Relaxed structures: Im-3m Na(111) on P6222 TaGe2(0001)

3 cells of Na(111) on 4 of TaGe2(0001), with [11-2] along [11-20]; the film is strained by −3.4% and −3.4% in the plane and +2.5% along its normal. The learned potential PET-MAD placed the film on the substrate, for up to three pairs of terminations. DFT then relaxed up to 6 Å on each side of the interface, with the rest of the substrate held and the rest of the film rigid, and the same atoms of each slab alone.

The interface (Ge48Na30Ta24), relaxed in r2SCAN+rVV10:
102
Lattice="9.8962 0 0 -4.9481 8.5703 0 0 0 38.4" pbc="T T F"
Ge 3.684 0.716 7.214
Ge 8.632 0.716 7.214
Ge -1.198 3.585 7.213
Ge 3.75 3.585 7.213
Ge 1.21 5.001 7.214
Ge 6.158 5.001 7.214
Ge -3.672 7.87 7.213
Ge 1.276 7.87 7.213
Ta 1.244 2.143 7.468
Ta 6.192 2.143 7.468
Ta -1.23 6.428 7.468
Ta 3.718 6.428 7.468
Ge 1.22 0.669 9.551
Ge 6.168 0.669 9.551
Ta -1.236 2.143 9.553
Ta 3.712 2.143 9.553
Ge 1.258 3.618 9.551
Ge 6.206 3.618 9.551
Ge -1.254 4.954 9.551
Ge 3.694 4.954 9.551
Ta -3.71 6.428 9.553
Ta 1.238 6.428 9.553
Ge -1.216 7.903 9.551
Ge 3.732 7.903 9.551
Ta 2.474 0 11.781
Ta 7.422 0 11.781
Ge 0 1.402 11.781
Ge 4.948 1.402 11.781
Ge 2.474 2.883 11.781
Ge 7.422 2.883 11.781
Ta 0 4.285 11.781
Ta 4.948 4.285 11.781
Ge -2.474 5.687 11.781
Ge 2.474 5.687 11.781
Ge 0 7.168 11.781
Ge 4.948 7.168 11.781
Ta 1.24 2.14 14.014
Ta 6.18 2.138 14.013
Ge 3.695 3.585 14.009
Ge 1.249 4.981 14.035
Ta -1.235 6.421 14.022
Ta 3.707 6.436 14.008
Ge -3.73 7.872 14.013
Ge 3.734 0.664 14.06
Ge 8.674 0.711 14.055
Ge -1.249 3.594 14.065
Ge 6.21 4.95 14.058
Ge 1.225 7.901 14.058
Ta 3.698 2.164 16.239
Ge 3.695 4.981 16.233
Ta -3.708 6.447 16.241
Ge 1.238 0.692 16.259
Ta -1.221 2.155 16.333
Ge 6.284 3.538 16.333
Ge 1.319 3.58 16.274
Ta 1.243 6.431 16.261
Ge 3.785 7.854 16.278
Ge 6.108 0.757 16.376
Ge -1.322 5.025 16.355
Ge -1.131 7.841 16.357
Ta 4.994 4.394 18.349
Ta 2.51 0.073 18.417
Ta -0.003 4.19 18.364
Ta 2.49 8.474 18.379
Ge 0.16 1.293 18.593
Ge 2.68 5.688 18.581
Ge 4.804 1.699 18.711
Ge 2.479 2.927 18.674
Ge -2.5 5.882 18.667
Ge 4.984 7.151 18.67
Ge 0.409 6.781 18.9
Ge 7.955 2.45 19.206
Na 5.374 0.162 21.046
Na 0.892 2.554 21.105
Na 5.893 5.954 21.179
Na 9.007 0.042 21.278
Na -0.973 5.566 21.273
Na 4.103 3.008 21.369
Na 2.28 5.812 21.514
Na 7.398 2.796 22.649
Na 2.457 0 22.958
Na 1.11 8.065 24.241
Na 1.054 3.378 24.258
Na 5.075 5.61 24.258
Na 9.241 0.301 25.095
Na -1.279 5.688 25.09
Na 4.284 2.463 25.155
Na 7.377 2.823 26.552
Na 2.429 5.68 26.552
Na -2.519 8.536 26.552
Na 0.779 2.823 27.837
Na 5.727 5.679 27.837
Na 0.779 8.536 27.837
Na 4.076 2.821 29.117
Na -0.872 5.678 29.117
Na 4.076 8.535 29.117
Na 7.381 2.826 30.125
Na 2.433 5.683 30.125
Na -2.515 8.54 30.125
Na 0.788 2.826 31.444
Na 5.737 5.683 31.444
Na 0.788 8.54 31.444

The strained slab of Im-3m Na(111) alone (Na30), relaxed in r2SCAN+rVV10:
30
Lattice="9.8962 0 0 -4.9481 8.5703 0 0 0 24" pbc="T T F"
Na 0.835 2.837 6.521
Na 5.76 5.682 6.529
Na 0.784 8.502 6.523
Na 4.115 2.817 7.918
Na -0.852 5.662 7.938
Na 4.092 8.546 7.891
Na 7.401 2.81 8.872
Na 2.459 5.678 8.861
Na -2.508 8.532 8.86
Na 0.802 2.818 10.174
Na 5.751 5.67 10.175
Na 0.793 8.52 10.172
Na 4.097 2.814 11.496
Na -0.851 5.666 11.509
Na 4.093 8.525 11.486
Na 7.393 2.814 12.588
Na 2.445 5.671 12.588
Na -2.503 8.528 12.588
Na 0.795 2.814 13.872
Na 5.743 5.671 13.872
Na 0.795 8.527 13.872
Na 4.092 2.813 15.153
Na -0.856 5.669 15.153
Na 4.092 8.526 15.153
Na 7.397 2.818 16.16
Na 2.449 5.674 16.16
Na -2.5 8.531 16.16
Na 0.804 2.817 17.479
Na 5.752 5.674 17.479
Na 0.804 8.531 17.479
